Relaxed structures from a DFT study of the reaction Si-H* + SiH2I2 → Si-SiH2I* + HI (ligand exchange on a hydrogen-ended surface) on Si(100)-(2×1), with one H on each dimer atom

They can include metastable forms and reference structures, such as a clean host or a free molecule. Learned potentials proposed many of the starting structures, and made any amorphous part.

A slab (H26I2Si57), relaxed in r2SCAN+rVV10 with the first 32 atoms held:
85
Lattice="10.8715 0 0 0 10.8715 0 0 0 27.5" pbc="T T F"
H 0.806 0.806 6.005
H 6.239 0.804 6
H 1.912 1.912 6.005
H 7.35 1.914 6
H 3.524 3.524 6.005
H 8.957 3.522 6
H 4.63 4.63 6.005
H 10.068 4.632 6
H 0.804 6.239 6
H 6.242 6.242 6.005
H 7.348 7.348 6.005
H 1.914 7.35 6
H 3.522 8.957 6
H 8.959 8.959 6.005
H 4.632 10.068 6
H 10.066 10.066 6.005
Si 0 0 6.928
Si 5.436 0 6.928
Si 2.718 2.718 6.928
Si 8.154 2.718 6.928
Si 0 5.436 6.928
Si 5.436 5.436 6.928
Si 2.718 8.154 6.928
Si 8.154 8.154 6.928
Si 4.077 1.359 8.287
Si 9.513 1.359 8.287
Si 1.359 4.077 8.287
Si 6.795 4.077 8.287
Si 4.077 6.795 8.287
Si 9.513 6.795 8.287
Si 1.359 9.513 8.287
Si 6.795 9.513 8.287
Si 8.13 0.024 9.645
Si 5.46 2.694 9.644
Si 10.846 2.741 9.642
Si 8.176 5.411 9.642
Si 2.695 5.459 9.644
Si 0.022 8.132 9.644
Si 5.413 8.177 9.643
Si 2.742 10.849 9.642
Si 1.357 1.358 10.914
Si 4.078 4.076 10.918
Si 6.795 6.793 10.916
Si 9.513 9.514 10.92
Si 6.796 1.361 11.088
Si 9.506 4.072 11.083
Si 1.357 6.794 11.082
Si 4.082 9.518 11.081
Si 0.001 0.003 12.236
Si 2.715 2.717 12.229
Si 5.44 5.433 12.235
Si 8.152 8.153 12.232
Si 5.44 0.003 12.49
Si 8.152 2.716 12.497
Si 10.864 5.431 12.476
Si 2.722 8.159 12.473
Si 9.592 1.281 13.738
Si 3.997 1.438 13.725
Si 1.425 3.999 13.715
Si 6.719 4.156 13.741
Si 4.154 6.727 13.712
Si 9.433 6.863 13.718
Si 6.874 9.434 13.73
Si 1.292 9.589 13.718
Si 2.213 0.506 14.946
Si 4.896 3.252 14.927
Si 3.202 4.951 14.924
Si 5.936 7.649 14.945
Si 10.384 8.64 14.929
Si 8.687 10.336 14.935
Si 0.512 2.212 14.951
Si 7.645 5.952 14.954
H 2.598 0.126 16.339
H 0.15 2.597 16.347
H 5.217 2.914 16.344
H 2.831 5.322 16.322
H 8.03 5.589 16.349
H 5.541 8.025 16.334
H 10.757 8.266 16.326
H 8.358 10.669 16.348
H 5.901 0.407 16.468
Si 6.087 0.789 17.885
I 7.872 2.453 18.042
H 4.858 1.37 18.461
I 6.651 9.648 19.141

A slab (H26I2Si57), relaxed in r2SCAN+rVV10 with the first 32 atoms held:
85
Lattice="10.8715 0 0 0 10.8715 0 0 0 27.5" pbc="T T F"
H 0.806 0.806 6.005
H 6.239 0.804 6
H 1.912 1.912 6.005
H 7.35 1.914 6
H 3.524 3.524 6.005
H 8.957 3.522 6
H 4.63 4.63 6.005
H 10.068 4.632 6
H 0.804 6.239 6
H 6.242 6.242 6.005
H 7.348 7.348 6.005
H 1.914 7.35 6
H 3.522 8.957 6
H 8.959 8.959 6.005
H 4.632 10.068 6
H 10.066 10.066 6.005
Si 0 0 6.928
Si 5.436 0 6.928
Si 2.718 2.718 6.928
Si 8.154 2.718 6.928
Si 0 5.436 6.928
Si 5.436 5.436 6.928
Si 2.718 8.154 6.928
Si 8.154 8.154 6.928
Si 4.077 1.359 8.287
Si 9.513 1.359 8.287
Si 1.359 4.077 8.287
Si 6.795 4.077 8.287
Si 4.077 6.795 8.287
Si 9.513 6.795 8.287
Si 1.359 9.513 8.287
Si 6.795 9.513 8.287
Si 8.132 0.022 9.645
Si 5.462 2.694 9.642
Si 10.848 2.742 9.645
Si 8.177 5.41 9.641
Si 2.695 5.459 9.643
Si 0.023 8.131 9.643
Si 5.412 8.177 9.643
Si 2.738 10.848 9.643
Si 1.356 1.357 10.919
Si 4.081 4.078 10.916
Si 6.794 6.789 10.912
Si 9.514 9.515 10.92
Si 6.797 1.361 11.085
Si 9.511 4.075 11.084
Si 1.359 6.798 11.083
Si 4.074 9.513 11.082
Si 10.868 0.006 12.242
Si 2.723 2.717 12.226
Si 5.439 5.435 12.236
Si 8.155 8.144 12.224
Si 5.434 0 12.478
Si 8.153 2.719 12.492
Si 10.87 5.437 12.481
Si 2.716 8.155 12.488
Si 9.586 1.287 13.742
Si 4.004 1.435 13.723
Si 1.441 4.004 13.711
Si 6.719 4.155 13.733
Si 4.155 6.721 13.727
Si 9.436 6.869 13.727
Si 6.867 9.426 13.705
Si 1.279 9.591 13.732
Si 2.214 0.511 14.945
Si 0.519 2.222 14.939
Si 4.925 3.225 14.948
Si 3.224 4.93 14.941
Si 5.944 7.65 14.946
Si 10.358 8.662 14.947
Si 8.644 10.354 14.928
Si 7.646 5.946 14.951
H 2.589 0.139 16.343
H 0.174 2.637 16.33
H 5.293 2.849 16.345
H 2.84 5.305 16.335
H 8.022 5.573 16.348
H 5.569 8.04 16.337
H 10.732 8.295 16.346
H 8.203 10.706 16.306
H 10.568 0.285 17.312
I 8.325 2.413 18.251
Si 9.894 0.574 18.595
I 8.777 9.408 19.329
H 10.859 0.981 19.634

A slab (H26I2Si57), relaxed in r2SCAN+rVV10 with the first 32 atoms held:
85
Lattice="10.8715 0 0 0 10.8715 0 0 0 27.5" pbc="T T F"
H 0.806 0.806 6.005
H 6.239 0.804 6
H 1.912 1.912 6.005
H 7.35 1.914 6
H 3.524 3.524 6.005
H 8.957 3.522 6
H 4.63 4.63 6.005
H 10.068 4.632 6
H 0.804 6.239 6
H 6.242 6.242 6.005
H 7.348 7.348 6.005
H 1.914 7.35 6
H 3.522 8.957 6
H 8.959 8.959 6.005
H 4.632 10.068 6
H 10.066 10.066 6.005
Si 0 0 6.928
Si 5.436 0 6.928
Si 2.718 2.718 6.928
Si 8.154 2.718 6.928
Si 0 5.436 6.928
Si 5.436 5.436 6.928
Si 2.718 8.154 6.928
Si 8.154 8.154 6.928
Si 4.077 1.359 8.287
Si 9.513 1.359 8.287
Si 1.359 4.077 8.287
Si 6.795 4.077 8.287
Si 4.077 6.795 8.287
Si 9.513 6.795 8.287
Si 1.359 9.513 8.287
Si 6.795 9.513 8.287
Si 8.13 0.024 9.644
Si 5.461 2.694 9.641
Si 10.848 2.741 9.644
Si 8.176 5.411 9.643
Si 2.695 5.46 9.644
Si 0.023 8.132 9.642
Si 5.412 8.177 9.644
Si 2.74 10.848 9.644
Si 1.357 1.358 10.919
Si 4.082 4.078 10.913
Si 6.794 6.792 10.917
Si 9.513 9.513 10.917
Si 6.794 1.36 11.085
Si 9.51 4.076 11.085
Si 1.359 6.799 11.082
Si 4.075 9.513 11.085
Si 10.866 0.002 12.238
Si 2.726 2.717 12.224
Si 5.436 5.434 12.237
Si 8.155 8.15 12.229
Si 5.434 0.001 12.485
Si 8.15 2.719 12.489
Si 10.87 5.44 12.479
Si 2.716 8.156 12.488
Si 9.582 1.284 13.732
Si 4 1.437 13.728
Si 1.443 4.006 13.703
Si 6.716 4.153 13.734
Si 4.151 6.718 13.728
Si 9.436 6.871 13.726
Si 6.87 9.432 13.715
Si 1.28 9.594 13.73
Si 2.206 0.515 14.946
Si 0.511 2.227 14.918
Si 3.219 4.929 14.945
Si 7.646 5.946 14.948
Si 5.942 7.649 14.942
Si 10.362 8.661 14.945
Si 8.653 10.357 14.941
Si 4.923 3.227 14.952
H 2.578 0.142 16.344
H 0.142 2.667 16.291
H 5.297 2.848 16.348
H 2.83 5.305 16.337
H 8.023 5.578 16.345
H 5.568 8.032 16.336
H 10.736 8.284 16.342
H 8.249 10.709 16.334
H 10.646 0.336 17.447
I 8.457 2.57 18.257
Si 10.374 1.116 18.672
I 1.515 2.373 19.234
H 10.046 0.237 19.811

A slab (H26I2Si57), relaxed in r2SCAN+rVV10 with the first 32 atoms held:
85
Lattice="10.8715 0 0 0 10.8715 0 0 0 27.5" pbc="T T F"
H 0.806 0.806 6.006
H 6.239 0.804 6
H 1.912 1.912 6.006
H 7.35 1.914 6
H 3.524 3.524 6.006
H 8.957 3.522 6
H 4.63 4.63 6.006
H 10.068 4.632 6
H 0.804 6.239 6
H 6.242 6.242 6.006
H 7.348 7.348 6.006
H 1.914 7.35 6
H 3.522 8.957 6
H 8.959 8.959 6.006
H 4.632 10.068 6
H 10.066 10.066 6.006
Si 0 0 6.928
Si 5.436 0 6.928
Si 2.718 2.718 6.928
Si 8.154 2.718 6.928
Si 0 5.436 6.928
Si 5.436 5.436 6.928
Si 2.718 8.154 6.928
Si 8.154 8.154 6.928
Si 4.077 1.359 8.287
Si 9.513 1.359 8.287
Si 1.359 4.077 8.287
Si 6.795 4.077 8.287
Si 4.077 6.795 8.287
Si 9.513 6.795 8.287
Si 1.359 9.513 8.287
Si 6.795 9.513 8.287
Si 8.133 0.023 9.643
Si 5.459 2.695 9.642
Si 10.848 2.743 9.646
Si 8.177 5.414 9.646
Si 2.694 5.458 9.643
Si 0.023 8.128 9.643
Si 5.415 8.176 9.645
Si 2.74 10.849 9.645
Si 1.358 1.36 10.922
Si 4.075 4.077 10.919
Si 6.797 6.795 10.922
Si 9.512 9.511 10.916
Si 6.8 1.364 11.083
Si 9.514 4.078 11.089
Si 1.353 6.789 11.084
Si 4.078 9.512 11.084
Si 2.715 2.723 12.24
Si 5.436 5.433 12.235
Si 8.157 8.154 12.24
Si 0 10.868 12.232
Si 5.441 0.004 12.475
Si 8.156 2.722 12.492
Si 10.87 5.434 12.501
Si 2.713 8.146 12.478
Si 9.592 1.277 13.728
Si 4.012 1.435 13.717
Si 1.438 4.002 13.749
Si 6.717 4.156 13.734
Si 4.146 6.717 13.721
Si 9.435 6.873 13.745
Si 6.872 9.445 13.724
Si 1.282 9.578 13.72
Si 2.234 0.485 14.929
Si 0.533 2.176 14.933
Si 7.617 5.97 14.939
Si 5.922 7.667 14.935
Si 4.932 3.218 14.953
Si 3.236 4.928 14.96
Si 10.365 8.669 14.955
Si 8.658 10.368 14.952
H 2.603 0.113 16.328
H 5.31 2.827 16.342
H 5.548 8.037 16.331
H 8.278 10.754 16.344
H 0.194 2.489 16.351
H 2.879 5.314 16.356
H 7.94 5.641 16.355
H 10.751 8.316 16.353
H 8.562 3.188 16.489
Si 8.963 3.403 17.897
I 10.632 5.189 17.998
H 9.549 2.187 18.489
I 6.962 3.987 19.164

A slab (H25ISi57), relaxed in r2SCAN+rVV10 with the first 32 atoms held:
83
Lattice="10.8715 0 0 0 10.8715 0 0 0 27.5" pbc="T T F"
H 0.806 0.806 6.005
H 6.239 0.804 6
H 1.912 1.912 6.005
H 7.35 1.914 6
H 3.524 3.524 6.005
H 8.957 3.522 6
H 4.63 4.63 6.005
H 10.068 4.632 6
H 0.804 6.239 6
H 6.242 6.242 6.005
H 7.348 7.348 6.005
H 1.914 7.35 6
H 3.522 8.957 6
H 8.959 8.959 6.005
H 4.632 10.068 6
H 10.066 10.066 6.005
Si 0 0 6.928
Si 5.436 0 6.928
Si 2.718 2.718 6.928
Si 8.154 2.718 6.928
Si 0 5.436 6.928
Si 5.436 5.436 6.928
Si 2.718 8.154 6.928
Si 8.154 8.154 6.928
Si 4.077 1.359 8.287
Si 9.513 1.359 8.287
Si 1.359 4.077 8.287
Si 6.795 4.077 8.287
Si 4.077 6.795 8.287
Si 9.513 6.795 8.287
Si 1.359 9.513 8.287
Si 6.795 9.513 8.287
Si 8.13 0.024 9.645
Si 5.46 2.695 9.643
Si 10.849 2.74 9.643
Si 8.177 5.411 9.643
Si 2.695 5.46 9.644
Si 0.022 8.133 9.644
Si 5.411 8.177 9.643
Si 2.742 10.848 9.642
Si 1.362 1.359 10.915
Si 4.079 4.077 10.915
Si 6.793 6.793 10.914
Si 9.513 9.515 10.92
Si 6.794 1.359 11.086
Si 9.511 4.074 11.084
Si 1.358 6.798 11.084
Si 4.076 9.513 11.085
Si 0.005 0.001 12.235
Si 2.721 2.718 12.229
Si 5.437 5.435 12.232
Si 8.151 8.152 12.228
Si 5.431 0.003 12.487
Si 8.152 2.716 12.49
Si 10.87 5.436 12.479
Si 2.717 8.157 12.488
Si 9.597 1.285 13.726
Si 3.994 1.437 13.73
Si 1.436 4.001 13.713
Si 6.715 4.153 13.73
Si 4.153 6.718 13.722
Si 9.431 6.868 13.718
Si 6.866 9.433 13.719
Si 1.284 9.595 13.734
Si 0.508 2.226 14.949
Si 4.921 3.23 14.945
Si 3.218 4.932 14.939
Si 7.646 5.943 14.946
Si 5.941 7.644 14.945
Si 10.367 8.648 14.941
Si 8.668 10.355 14.935
Si 2.205 0.515 14.96
H 0.131 2.645 16.328
H 5.29 2.858 16.343
H 2.836 5.31 16.332
H 8.028 5.568 16.34
H 5.556 8.02 16.337
H 10.733 8.262 16.334
H 2.593 0.139 16.35
Si 8.087 0.096 17.111
H 7.474 1.448 17.149
H 7.158 10.002 17.749
I 10.117 0.174 18.502

A slab (H25ISi57), relaxed in r2SCAN+rVV10 with the first 32 atoms held:
83
Lattice="10.8715 0 0 0 10.8715 0 0 0 27.5" pbc="T T F"
H 0.806 0.806 6.005
H 6.239 0.804 6
H 1.912 1.912 6.005
H 7.35 1.914 6
H 3.524 3.524 6.005
H 8.957 3.522 6
H 4.63 4.63 6.005
H 10.068 4.632 6
H 0.804 6.239 6
H 6.242 6.242 6.005
H 7.348 7.348 6.005
H 1.914 7.35 6
H 3.522 8.957 6
H 8.959 8.959 6.005
H 4.632 10.068 6
H 10.066 10.066 6.005
Si 0 0 6.928
Si 5.436 0 6.928
Si 2.718 2.718 6.928
Si 8.154 2.718 6.928
Si 0 5.436 6.928
Si 5.436 5.436 6.928
Si 2.718 8.154 6.928
Si 8.154 8.154 6.928
Si 4.077 1.359 8.287
Si 9.513 1.359 8.287
Si 1.359 4.077 8.287
Si 6.795 4.077 8.287
Si 4.077 6.795 8.287
Si 9.513 6.795 8.287
Si 1.359 9.513 8.287
Si 6.795 9.513 8.287
Si 8.132 0.023 9.644
Si 5.462 2.695 9.641
Si 10.848 2.742 9.646
Si 8.177 5.409 9.64
Si 2.696 5.459 9.644
Si 0.025 8.131 9.643
Si 5.412 8.177 9.644
Si 2.737 10.849 9.644
Si 1.355 1.357 10.922
Si 4.081 4.077 10.917
Si 6.793 6.785 10.91
Si 9.515 9.515 10.917
Si 6.798 1.362 11.084
Si 9.512 4.078 11.086
Si 1.358 6.797 11.084
Si 4.073 9.513 11.084
Si 10.864 0.005 12.245
Si 2.724 2.717 12.227
Si 5.438 5.433 12.238
Si 8.159 8.139 12.216
Si 5.435 0.003 12.476
Si 8.15 2.724 12.493
Si 0 5.439 12.486
Si 2.712 8.155 12.488
Si 9.589 1.299 13.742
Si 4.006 1.435 13.723
Si 1.442 4.002 13.714
Si 6.716 4.154 13.739
Si 4.153 6.722 13.725
Si 9.434 6.873 13.729
Si 6.877 9.425 13.688
Si 1.277 9.593 13.735
Si 2.22 0.508 14.946
Si 0.528 2.218 14.948
Si 3.224 4.931 14.943
Si 5.947 7.654 14.936
Si 8.639 10.373 14.934
Si 4.923 3.224 14.954
Si 7.645 5.947 14.953
Si 10.351 8.671 14.954
H 2.597 0.132 16.34
H 0.194 2.615 16.343
H 2.84 5.308 16.335
H 5.573 8.047 16.327
H 5.285 2.848 16.35
H 8.02 5.582 16.35
H 10.716 8.3 16.354
H 6.157 0.071 16.797
Si 7.628 10.864 16.989
I 8.282 2.181 17.901
H 7.919 9.843 18.026

A slab (H25ISi57), relaxed in r2SCAN+rVV10 with the first 32 atoms held:
83
Lattice="10.8715 0 0 0 10.8715 0 0 0 27.5" pbc="T T F"
H 0.806 0.806 6.005
H 6.239 0.804 6
H 1.912 1.912 6.005
H 7.35 1.914 6
H 3.524 3.524 6.005
H 8.957 3.522 6
H 4.63 4.63 6.005
H 10.068 4.632 6
H 0.804 6.239 6
H 6.242 6.242 6.005
H 7.348 7.348 6.005
H 1.914 7.35 6
H 3.522 8.957 6
H 8.959 8.959 6.005
H 4.632 10.068 6
H 10.066 10.066 6.005
Si 0 0 6.928
Si 5.436 0 6.928
Si 2.718 2.718 6.928
Si 8.154 2.718 6.928
Si 0 5.436 6.928
Si 5.436 5.436 6.928
Si 2.718 8.154 6.928
Si 8.154 8.154 6.928
Si 4.077 1.359 8.287
Si 9.513 1.359 8.287
Si 1.359 4.077 8.287
Si 6.795 4.077 8.287
Si 4.077 6.795 8.287
Si 9.513 6.795 8.287
Si 1.359 9.513 8.287
Si 6.795 9.513 8.287
Si 8.131 0.024 9.644
Si 5.462 2.694 9.644
Si 10.845 2.741 9.642
Si 8.176 5.412 9.644
Si 2.696 5.458 9.643
Si 0.022 8.132 9.644
Si 5.413 8.175 9.643
Si 2.742 10.848 9.642
Si 1.356 1.359 10.912
Si 4.082 4.078 10.916
Si 6.793 6.792 10.92
Si 9.512 9.515 10.92
Si 6.8 1.362 11.088
Si 9.505 4.071 11.086
Si 1.357 6.793 11.081
Si 4.081 9.515 11.081
Si -0.001 0.005 12.235
Si 2.717 2.718 12.22
Si 5.441 5.43 12.241
Si 8.151 8.155 12.233
Si 5.439 0.004 12.485
Si 8.15 2.718 12.504
Si 10.865 5.432 12.476
Si 2.721 8.155 12.475
Si 9.602 1.29 13.741
Si 3.998 1.44 13.713
Si 1.433 4 13.707
Si 4.152 6.723 13.717
Si 9.429 6.862 13.718
Si 6.87 9.438 13.73
Si 1.289 9.589 13.715
Si 6.711 4.148 13.754
Si 2.222 0.501 14.935
Si 0.533 2.212 14.946
Si 4.894 3.234 14.944
Si 3.206 4.942 14.928
Si 5.937 7.649 14.945
Si 10.375 8.645 14.924
Si 8.678 10.356 14.944
Si 7.643 5.949 14.954
H 2.606 0.123 16.327
H 0.202 2.597 16.346
H 5.201 2.855 16.35
H 2.821 5.318 16.32
H 5.551 8.022 16.338
H 10.746 8.273 16.322
H 8.029 5.601 16.353
Si 8.227 10.834 17.194
I 8.054 2.391 17.576
H 6.955 10.228 17.66
H 9.329 10.356 18.065

A slab (H25ISi57), relaxed in r2SCAN+rVV10 with the first 32 atoms held:
83
Lattice="10.8715 0 0 0 10.8715 0 0 0 27.5" pbc="T T F"
H 0.806 0.806 6.006
H 6.239 0.804 6
H 1.912 1.912 6.006
H 7.35 1.914 6
H 3.524 3.524 6.006
H 8.957 3.522 6
H 4.63 4.63 6.006
H 10.068 4.632 6
H 0.804 6.239 6
H 6.242 6.242 6.006
H 7.348 7.348 6.006
H 1.914 7.35 6
H 3.522 8.957 6
H 8.959 8.959 6.006
H 4.632 10.068 6
H 10.066 10.066 6.006
Si 0 0 6.928
Si 5.436 0 6.928
Si 2.718 2.718 6.928
Si 8.154 2.718 6.928
Si 0 5.436 6.928
Si 5.436 5.436 6.928
Si 2.718 8.154 6.928
Si 8.154 8.154 6.928
Si 4.077 1.359 8.287
Si 9.513 1.359 8.287
Si 1.359 4.077 8.287
Si 6.795 4.077 8.287
Si 4.077 6.795 8.287
Si 9.513 6.795 8.287
Si 1.359 9.513 8.287
Si 6.795 9.513 8.287
Si 8.13 0.024 9.645
Si 5.46 2.695 9.643
Si 10.849 2.74 9.644
Si 8.178 5.411 9.643
Si 2.695 5.46 9.644
Si 0.022 8.133 9.644
Si 5.412 8.177 9.643
Si 2.742 10.848 9.643
Si 1.361 1.359 10.916
Si 4.079 4.077 10.914
Si 6.793 6.793 10.913
Si 9.514 9.516 10.921
Si 6.794 1.359 11.087
Si 9.511 4.074 11.084
Si 1.359 6.799 11.084
Si 4.077 9.514 11.085
Si 0.004 0.002 12.237
Si 2.721 2.718 12.228
Si 5.436 5.435 12.231
Si 8.151 8.151 12.228
Si 5.432 0.004 12.487
Si 8.152 2.717 12.491
Si 10.87 5.436 12.478
Si 2.717 8.158 12.487
Si 9.597 1.286 13.731
Si 3.994 1.437 13.729
Si 1.437 4.002 13.711
Si 6.715 4.154 13.729
Si 4.153 6.718 13.721
Si 9.431 6.868 13.717
Si 6.867 9.432 13.719
Si 1.285 9.596 13.734
Si 0.51 2.228 14.949
Si 4.921 3.23 14.945
Si 3.219 4.932 14.938
Si 7.646 5.943 14.946
Si 5.941 7.644 14.944
Si 10.368 8.647 14.939
Si 8.669 10.353 14.936
Si 2.206 0.517 14.96
H 0.135 2.652 16.327
H 5.291 2.859 16.342
H 2.836 5.31 16.331
H 8.028 5.568 16.339
H 5.555 8.019 16.336
H 10.733 8.26 16.333
H 2.596 0.141 16.35
Si 8.089 0.039 17.126
H 7.404 1.354 17.205
H 7.227 9.881 17.758
I 10.135 0.196 18.489

A slab (H25ISi57), relaxed in r2SCAN+rVV10 with the first 32 atoms held:
83
Lattice="10.8715 0 0 0 10.8715 0 0 0 27.5" pbc="T T F"
H 0.806 0.806 6.005
H 6.239 0.804 6
H 1.912 1.912 6.005
H 7.35 1.914 6
H 3.524 3.524 6.005
H 8.957 3.522 6
H 4.63 4.63 6.005
H 10.068 4.632 6
H 0.804 6.239 6
H 6.242 6.242 6.005
H 7.348 7.348 6.005
H 1.914 7.35 6
H 3.522 8.957 6
H 8.959 8.959 6.005
H 4.632 10.068 6
H 10.066 10.066 6.005
Si 0 0 6.928
Si 5.436 0 6.928
Si 2.718 2.718 6.928
Si 8.154 2.718 6.928
Si 0 5.436 6.928
Si 5.436 5.436 6.928
Si 2.718 8.154 6.928
Si 8.154 8.154 6.928
Si 4.077 1.359 8.287
Si 9.513 1.359 8.287
Si 1.359 4.077 8.287
Si 6.795 4.077 8.287
Si 4.077 6.795 8.287
Si 9.513 6.795 8.287
Si 1.359 9.513 8.287
Si 6.795 9.513 8.287
Si 8.131 0.024 9.645
Si 5.461 2.694 9.644
Si 10.845 2.741 9.641
Si 8.175 5.413 9.644
Si 2.696 5.458 9.643
Si 0.021 8.132 9.644
Si 5.414 8.175 9.643
Si 2.743 10.848 9.641
Si 1.358 1.359 10.909
Si 4.081 4.078 10.917
Si 6.793 6.794 10.921
Si 9.512 9.515 10.921
Si 6.799 1.361 11.089
Si 9.504 4.07 11.084
Si 1.357 6.794 11.081
Si 4.083 9.516 11.081
Si 0.003 0.004 12.232
Si 2.715 2.719 12.221
Si 5.442 5.43 12.241
Si 8.149 8.158 12.237
Si 5.44 0.005 12.487
Si 8.15 2.717 12.504
Si 10.864 5.43 12.473
Si 2.722 8.155 12.473
Si 9.604 1.286 13.736
Si 3.995 1.44 13.713
Si 1.429 3.999 13.708
Si 4.152 6.724 13.715
Si 9.428 6.859 13.715
Si 6.868 9.439 13.74
Si 1.293 9.59 13.714
Si 6.711 4.148 13.756
Si 2.22 0.503 14.938
Si 0.529 2.211 14.948
Si 4.889 3.237 14.943
Si 3.202 4.945 14.926
Si 5.934 7.647 14.95
Si 10.38 8.639 14.917
Si 8.687 10.351 14.941
Si 7.642 5.949 14.956
H 2.606 0.123 16.33
H 0.183 2.595 16.345
H 2.818 5.321 16.318
H 5.544 8.019 16.342
H 10.748 8.269 16.316
H 5.191 2.861 16.35
H 8.031 5.604 16.355
Si 8.398 10.829 17.213
I 8 2.358 17.599
H 7.277 10.085 17.839
H 9.648 10.505 17.945
